Relaxed structures: Ag5Zn8 with Al on 8 of 16 Zn sites

The cell and atoms relaxed within their starting symmetry. The learned potential PET-MAD chose the sites of any additives.

The crystal (Ag10Al8Zn8), relaxed in r2SCAN:
26
Lattice="7.887 -0.0509 -0.0274 -2.6764 7.8591 -0.1564 -2.6304 -4.0478 6.8827" pbc="T T T"
Ag -1.75 5.247 -0.062
Ag 1.988 2.694 -0.035
Al 4.913 2.737 0.095
Ag 3.36 5.108 0.365
Zn -0.396 -0.702 1.5
Al -0.156 3.671 1.478
Zn 3.411 0.974 1.83
Ag 6.016 1.423 2.124
Ag 2.156 -1.356 2.321
Al 2.659 3.525 2.414
Zn -2.59 4.376 2.44
Al 4.95 -1.209 2.526
Ag 0.945 1.443 2.719
Ag 0.838 4.9 3.972
Al -0.754 -0.088 4.197
Ag 4.258 2.043 4.21
Zn -0.978 2.927 4.155
Ag -4.256 5.063 4.407
Zn 2.017 0.08 4.725
Zn 0.992 -2.309 4.808
Al 4.7 -0.678 5.294
Al 1.887 2.781 5.271
Al -1.733 1.459 6.347
Zn -3.404 3.747 6.631
Ag -0.348 3.774 6.558
Zn -3.07 -2.694 6.823
